Relaxed structures: P-31m SrSb2O6(10-11) on Cmcm Ta3N5(001)

1 cell of SrSb2O6(10-11) on 2 of Ta3N5(001), with [1-210] along [1-10]; the film is strained by +3.6% and +2.9% in the plane and −2.6% along its normal. The learned potential PET-MAD placed the film on the substrate, for up to three pairs of terminations. DFT then relaxed up to 6 Å on each side of the interface, with the rest of the substrate held and the rest of the film rigid, and the same atoms of each slab alone.

The interface (50 N, 36 O, 12 Sb, 6 Sr and 30 Ta atoms), relaxed in r2SCAN+rVV10:
134
Lattice="-1.937 5.1202 0 -5.811 -5.1202 0 0 0 60.48" pbc="T T F"
N -3.877 -3.101 7.628
N -1.94 2.02 7.628
Ta -5.814 -3.659 7.894
Ta -3.877 1.461 7.894
N -3.876 -0.303 8.351
N -1.939 4.817 8.351
Ta -3.875 -1.88 9.454
Ta -1.938 3.241 9.454
N -5.812 -2.613 9.563
N -3.875 2.507 9.563
N -3.872 -0.463 10.962
N -1.935 4.658 10.962
N -3.875 -3.133 11.365
N -1.938 1.987 11.365
Ta -5.809 -3.74 11.563
Ta -3.872 1.381 11.563
Ta -3.874 -1.368 12.776
Ta -1.937 3.752 12.776
N -5.811 -1.963 12.916
N -3.874 3.158 12.916
N -5.811 -4.639 13.383
N -3.874 0.482 13.383
Ta -5.811 -3.104 14.727
N -3.874 -2.426 14.727
Ta -3.874 2.016 14.727
N -1.937 2.694 14.727
N -5.811 -4.639 16.071
N -3.874 0.482 16.071
N -5.811 -1.963 16.538
N -3.874 3.158 16.538
Ta -3.874 -1.368 16.678
Ta -1.937 3.752 16.678
Ta -5.811 -3.752 17.912
Ta -3.874 1.368 17.912
N -3.874 -3.158 18.052
N -1.937 1.963 18.052
N -3.874 -0.482 18.519
N -1.937 4.639 18.519
N -5.811 -2.694 19.863
Ta -3.874 -2.016 19.863
N -3.874 2.426 19.863
Ta -1.937 3.104 19.863
N -3.874 -0.482 21.207
N -1.937 4.639 21.207
N -3.874 -3.158 21.674
N -1.937 1.963 21.674
Ta -5.811 -3.752 21.814
Ta -3.874 1.368 21.814
Ta -3.874 -1.368 23.048
Ta -1.937 3.752 23.048
N -5.811 -1.963 23.188
N -3.874 3.158 23.188
N -5.811 -4.639 23.655
N -3.874 0.482 23.655
Ta -5.811 -3.104 24.999
N -3.874 -2.426 24.999
Ta -3.874 2.016 24.999
N -1.937 2.694 24.999
N -5.811 -4.639 26.343
N -3.874 0.482 26.343
N -5.811 -1.963 26.81
N -3.874 3.158 26.81
Ta -3.874 -1.368 26.95
Ta -1.937 3.752 26.95
Ta -5.815 -3.723 28.157
Ta -3.871 1.384 28.17
N -3.873 -3.148 28.349
N -1.942 1.976 28.337
N -3.848 -0.472 28.791
N -1.937 4.654 28.752
N -5.833 -2.606 30.139
Ta -3.857 -1.922 30.21
N -3.86 2.426 30.19
Ta -1.968 3.232 30.2
N -2.055 4.77 31.352
N -3.9 -0.506 31.555
Ta -5.778 -3.743 31.832
N -3.872 -3.251 31.994
Ta -3.94 1.293 31.951
N -1.952 2.185 32.122
O -6.056 -3.815 33.819
O -3.584 1.214 33.93
Sb -1.994 2.389 34.186
O -6.553 -1.185 34.527
Sr -3.938 -1.357 34.571
O -3.248 3.799 34.914
Sb -5.845 -4.97 35.397
O -4.337 -3.708 35.785
O -1.566 1.393 35.887
O -4.389 -0.436 36.987
O -7.389 -0.407 37.244
Sb -5.824 0.851 37.615
O -4.608 2.415 37.882
Sr -1.965 2.275 38.181
O -5.157 -2.957 38.488
Sb -3.958 -1.372 38.704
O -2.463 -0.09 39.109
O -5.451 -0.136 39.291
O -2.473 3.248 40.397
O -3.524 -1.914 40.579
Sb -2.028 -0.634 40.983
O -0.798 0.934 41.233
Sr -5.915 0.816 41.537
O -3.289 0.701 41.841
Sb -2.06 2.271 42.091
O -6.375 -1.567 42.496
O -3.552 3.507 42.678
O -4.448 -3.349 43.784
O -1.625 1.729 43.966
Sb -5.94 -2.112 44.37
O -4.711 -0.543 44.62
Sr -2.08 -0.661 44.924
O -7.202 -0.776 45.228
Sb -5.972 0.793 45.478
O -4.477 2.076 45.883
O -5.527 -3.091 46.065
O -2.549 0.294 47.17
O -5.537 0.251 47.353
Sb -4.041 1.531 47.757
O -2.812 3.099 48.007
Sr -6.011 -2.142 48.277
O -3.369 -2.256 48.609
Sb -2.146 -0.686 48.876
O -0.713 0.65 49.305
O -3.644 0.561 49.462
O -6.542 -1.09 50.419
O -1.761 -1.2 50.769
Sb -0.269 0.098 51.186
O -4.797 -3.47 51.374
Sr -4.164 1.374 51.713
Sb -6.015 -2.002 52.073
O -1.436 1.507 52.061
O -4.6 -0.938 52.676
O -1.725 4.201 52.802

The strained slab of P-31m SrSb2O6(10-11) alone (36 O, 12 Sb and 6 Sr atoms), relaxed in r2SCAN+rVV10:
54
Lattice="-1.937 5.1202 0 -5.811 -5.1202 0 0 0 33.6" pbc="T T F"
O -0.448 1.075 7.249
O -3.373 1.1 7.372
O -6.554 -1.348 7.969
Sb -1.964 2.157 7.977
Sr -3.825 -1.229 8.318
O -3.182 3.626 8.675
Sb -5.779 -5.067 8.855
O -6.218 1.343 9.263
O -1.44 1.249 9.627
O -4.346 -0.409 10.574
O -7.27 -0.492 10.728
Sb -5.837 0.839 11.154
O -4.626 2.413 11.423
Sr -1.977 2.298 11.766
O -5.165 -2.962 12.022
Sb -3.96 -1.378 12.276
O -2.464 -0.095 12.681
O -5.452 -0.141 12.862
O -2.474 3.243 13.968
O -3.525 -1.919 14.15
Sb -2.029 -0.64 14.554
O -0.8 0.929 14.804
Sr -5.917 0.811 15.109
O -3.291 0.696 15.413
Sb -2.061 2.265 15.663
O -6.377 -1.572 16.068
O -3.553 3.502 16.249
O -4.449 -3.354 17.355
O -1.626 1.724 17.537
Sb -5.941 -2.117 17.941
O -4.712 -0.549 18.191
Sr -2.081 -0.667 18.496
O -7.203 -0.781 18.8
Sb -5.973 0.788 19.049
O -4.478 2.071 19.455
O -5.529 -3.096 19.636
O -2.551 0.288 20.742
O -5.538 0.246 20.924
Sb -4.042 1.526 21.328
O -2.813 3.094 21.578
Sr -6.012 -2.147 21.848
O -3.37 -2.262 22.181
Sb -2.147 -0.691 22.448
O -0.714 0.645 22.876
O -3.645 0.555 23.033
O -6.543 -1.096 23.99
O -1.762 -1.205 24.34
Sb -0.27 0.093 24.758
O -4.799 -3.475 24.946
Sr -4.165 1.369 25.285
Sb -6.016 -2.007 25.645
O -1.437 1.501 25.632
O -4.601 -0.943 26.248
O -1.726 4.196 26.374
